Relaxed point defects in PtBe9Cu2 (P-4m2)

Each is one defect in a periodic cell, named by the atoms that it adds and removes. Nearby atoms may have rearranged, and its site needn't be the most stable one. Unless it was free, the lattice is the bulk crystal's, which may come from another functional.

One interstitial H atom (Be18Cu4HPt2), relaxed in r2SCAN with the lattice free:
25
Lattice="-4.2592 -4.2632 0.0045 -8.5185 0 0 21.2962 0.0064 -6.0285" pbc="T T T"
Be 10.644 -3.215 -5.352
Be 14.903 -3.199 -5.307
Be 14.903 -1.068 -5.273
Be 10.644 -1.05 -5.314
Cu 8.525 -2.118 -4.391
Cu 12.763 -2.118 -4.391
Be 1.058 -4.242 -3.807
Be 3.193 -4.242 -3.807
Be 5.309 -4.247 -3.824
Be 7.461 -4.247 -3.824
Be 2.125 -2.201 -3.166
Be 6.385 -2.12 -3.061
Be -0.025 -3.198 -2.276
Be 4.276 -3.198 -2.276
Be -0.038 -1.048 -2.279
Be 4.289 -1.048 -2.279
Cu -2.134 -4.109 -1.686
H 2.125 -1.589 -1.74
Cu -2.134 -0.045 -1.685
Be -3.202 -2.105 -0.775
Be -1.066 -2.105 -0.775
Be -7.488 -2.141 -0.725
Be -5.298 -2.141 -0.725
Pt -8.533 -4.259 -0.032
Pt -4.253 -4.259 -0.032
